Relaxed structures: K5NaSe3

Hydrostatic pressure was applied to K5NaSe3. The atoms and the lattice relaxed at each pressure.

K5NaSe3 (P-62m), at 1.5 GPa, relaxed in PBE (VASP):
{"group": "P-62m", "cell": {"a": 8.799, "c": 4.53}, "sites": [["K", "2c", "1/3", "2/3", 0], ["K", "3g", 0, 0.3002, 0.5], ["Na", "1a", 0, 0, 0], ["Se", "3f", 0, 0.6911, 0]]}

K5NaSe3 (P-62m), at 3 GPa, relaxed in PBE (VASP):
{"group": "P-62m", "cell": {"a": 8.658, "c": 4.326}, "sites": [["K", "2c", "1/3", "2/3", 0], ["K", "3g", 0, 0.3092, 0.5], ["Na", "1a", 0, 0, 0], ["Se", "3f", 0, 0.689, 0]]}

K5NaSe3 (P-62m), at 6 GPa, relaxed in PBE (VASP):
{"group": "P-62m", "cell": {"a": 8.465, "c": 4.051}, "sites": [["K", "2c", "1/3", "2/3", 0], ["K", "3g", 0, 0.3196, 0.5], ["Na", "1a", 0, 0, 0], ["Se", "3f", 0, 0.6869, 0]]}
